Relaxed structures: F-43m BeS(110) on Fd-3m ZnGa2O4(110)

3 cells of BeS(110) on 1 of ZnGa2O4(110), with [1-1-2] along [1-10]; the film is strained by −1.2% and −1.2% in the plane and +0.8% along its normal. The learned potential PET-MAD placed the film on the substrate, for up to three pairs of terminations. DFT then relaxed up to 6 Å on each side of the interface, with the rest of the substrate held and the rest of the film rigid, and the same atoms of each slab alone.

The interface (33 Be, 28 Ga, 56 O, 33 S and 14 Zn atoms), relaxed in r2SCAN+rVV10:
164
Lattice="5.8848 0 0 0 8.3223 0 0 0 53.76" pbc="T T F"
O 2.953 4.869 7.149
O 2.944 1.288 7.529
Ga 2.947 3.179 7.572
Zn 2.944 6.181 8.543
Ga 1.605 0.915 8.931
Ga 4.281 0.913 8.934
O 1.551 2.928 8.898
O 4.336 2.924 8.904
O 1.428 7.407 8.853
O 4.459 7.407 8.853
Zn 0 3.943 9.156
O 0.002 0.962 10.037
Ga 0.002 7.223 10.11
O 2.943 1.165 10.302
Ga 2.942 3.124 10.384
O 2.942 5.07 10.414
O 0.001 5.299 10.426
Zn 0 2.032 11.748
O 1.576 3.222 11.785
O 4.307 3.221 11.785
Ga 1.485 5.237 11.766
Ga 4.399 5.237 11.765
O 1.31 7.183 11.75
O 4.574 7.184 11.751
Zn 2.942 8.228 11.825
O 2.942 5.106 13.095
O 0 5.296 13.095
Ga 2.942 3.121 13.229
Ga 0 7.282 13.229
O 0 0.945 13.364
O 2.942 1.135 13.364
Ga 1.471 1.04 14.7
Ga 4.414 1.04 14.7
O 1.605 3.026 14.7
O 4.279 3.026 14.7
Zn 0 4.161 14.7
Zn 2.942 6.242 14.7
O 1.337 7.377 14.7
O 4.548 7.377 14.7
O 0 0.945 16.037
O 2.942 1.135 16.037
Ga 2.942 3.121 16.172
Ga 0 7.282 16.172
O 2.942 5.106 16.306
O 0 5.296 16.306
Zn 2.942 0 17.643
Zn 0 2.081 17.643
O 1.605 3.216 17.643
O 4.279 3.216 17.643
Ga 1.471 5.202 17.643
Ga 4.414 5.202 17.643
O 1.337 7.187 17.643
O 4.548 7.187 17.643
O 2.942 5.106 18.98
O 0 5.296 18.98
Ga 2.942 3.121 19.114
Ga 0 7.282 19.114
O 0 0.945 19.248
O 2.942 1.135 19.248
Ga 1.471 1.04 20.585
Ga 4.414 1.04 20.585
O 1.605 3.026 20.585
O 4.279 3.026 20.585
Zn 0 4.161 20.585
Zn 2.942 6.242 20.585
O 1.337 7.377 20.585
O 4.548 7.377 20.585
O 0 0.945 21.922
O 2.942 1.135 21.922
Ga 2.942 3.121 22.056
Ga 0 7.282 22.056
O 2.942 5.106 22.191
O 0 5.296 22.191
Zn 0.014 2.065 23.542
O 1.609 3.221 23.465
O 4.31 3.228 23.493
Ga 1.456 5.211 23.538
Ga 4.415 5.209 23.513
O 1.305 7.172 23.519
O 4.55 7.166 23.543
Zn 2.929 8.255 23.47
Ga 3.001 3.075 24.897
O 2.936 5.093 24.883
O 5.851 5.273 24.905
O 3.039 1.099 25.044
Ga 5.776 7.242 25.127
O 5.785 0.983 25.208
O 1.567 2.886 26.126
Ga 1.53 0.968 26.21
Zn 2.884 6.45 26.286
O 1.325 7.465 26.313
O 4.202 3.024 26.482
Zn 0.01 4.07 26.455
O 4.462 7.449 26.528
Ga 4.353 1.015 26.571
Ga 2.612 3.237 27.742
O 2.74 1.275 27.809
O 1.011 4.154 28.143
S 0.017 1.339 29.002
Be 2.074 0.632 29.122
S 2.069 6.883 29.144
Be 0.209 3.464 29.248
S 4.04 4.154 29.323
Be 3.809 6.149 29.627
Be 5.011 0.715 30.836
S 3.026 1.358 30.92
Be 1.152 6.21 30.91
S 1.088 4.125 31.044
S 5.067 6.939 30.969
Be 3.034 3.422 31.058
S 0.1 1.354 32.644
Be 2.082 0.678 32.672
Be 0.121 3.432 32.726
S 4.049 4.148 32.718
Be 4.054 6.241 32.708
S 2.085 6.915 32.681
Be 5.032 0.68 34.419
S 3.062 1.366 34.419
Be 3.07 3.454 34.419
S 1.1 4.14 34.419
Be 1.108 6.228 34.419
S 5.023 6.914 34.419
Be 2.089 0.68 36.152
S 0.119 1.366 36.152
Be 0.128 3.454 36.152
S 4.042 4.14 36.152
Be 4.051 6.228 36.152
S 2.081 6.914 36.152
Be 5.032 0.68 37.885
S 3.062 1.366 37.885
Be 3.07 3.454 37.885
S 1.1 4.14 37.885
Be 1.108 6.228 37.885
S 5.023 6.914 37.885
Be 2.089 0.68 39.618
S 0.119 1.366 39.617
Be 0.128 3.454 39.618
S 4.042 4.14 39.617
Be 4.051 6.228 39.618
S 2.081 6.914 39.617
Be 5.032 0.68 41.35
S 3.062 1.366 41.35
Be 3.07 3.454 41.35
S 1.1 4.14 41.35
Be 1.108 6.228 41.35
S 5.023 6.914 41.35
Be 2.086 0.676 43.054
S 0.114 1.362 43.087
Be 0.124 3.451 43.054
S 4.037 4.136 43.087
Be 4.048 6.225 43.054
S 2.075 6.91 43.087
S 3.066 1.366 44.789
S 1.104 4.14 44.789
S 5.028 6.914 44.789
Be 5.036 0.679 44.854
Be 3.074 3.453 44.854
Be 1.113 6.227 44.854
Be 1.813 0.481 46.127
Be 5.736 3.255 46.127
Be 3.775 6.029 46.127
S 0.065 1.325 46.627
S 3.988 4.099 46.627
S 2.026 6.873 46.627

The strained slab of F-43m BeS(110) alone (33 Be and 33 S atoms), relaxed in r2SCAN+rVV10:
66
Lattice="5.8848 0 0 0 8.3223 0 0 0 30.72" pbc="T T F"
S 0.09 1.343 6.608
S 4.013 4.117 6.608
S 2.051 6.891 6.608
Be 1.849 0.506 7.086
Be 5.772 3.28 7.086
Be 3.81 6.054 7.086
Be 5.056 0.693 8.375
S 3.083 1.38 8.447
Be 3.094 3.468 8.375
S 1.122 4.153 8.447
Be 1.133 6.241 8.375
S 5.045 6.928 8.447
Be 2.106 0.688 10.184
S 0.132 1.373 10.157
Be 0.144 3.462 10.184
S 4.055 4.147 10.157
Be 4.067 6.236 10.184
S 2.094 6.921 10.157
Be 5.053 0.692 11.894
S 3.083 1.378 11.893
Be 3.092 3.466 11.894
S 1.122 4.153 11.893
Be 1.13 6.24 11.894
S 5.045 6.927 11.893
Be 2.111 0.692 13.627
S 0.141 1.378 13.626
Be 0.149 3.466 13.627
S 4.064 4.153 13.626
Be 4.072 6.24 13.627
S 2.103 6.927 13.626
Be 5.053 0.692 15.359
S 3.083 1.378 15.359
Be 3.092 3.466 15.359
S 1.122 4.153 15.359
Be 1.13 6.24 15.359
S 5.045 6.927 15.359
Be 2.111 0.692 17.092
S 0.141 1.378 17.092
Be 0.149 3.466 17.092
S 4.064 4.153 17.092
Be 4.072 6.24 17.092
S 2.103 6.927 17.092
Be 5.053 0.692 18.825
S 3.083 1.378 18.825
Be 3.092 3.466 18.825
S 1.122 4.153 18.825
Be 1.13 6.24 18.825
S 5.045 6.927 18.825
Be 2.108 0.689 20.528
Be 0.146 3.463 20.528
Be 4.069 6.237 20.528
S 0.135 1.374 20.561
S 4.059 4.148 20.561
S 2.097 6.923 20.561
Be 5.058 0.691 22.328
S 3.088 1.378 22.264
Be 3.096 3.465 22.328
S 1.126 4.153 22.264
Be 1.135 6.239 22.328
S 5.049 6.927 22.264
Be 1.835 0.493 23.601
Be 5.758 3.267 23.601
Be 3.797 6.041 23.601
S 0.086 1.338 24.101
S 4.01 4.112 24.101
S 2.048 6.886 24.101
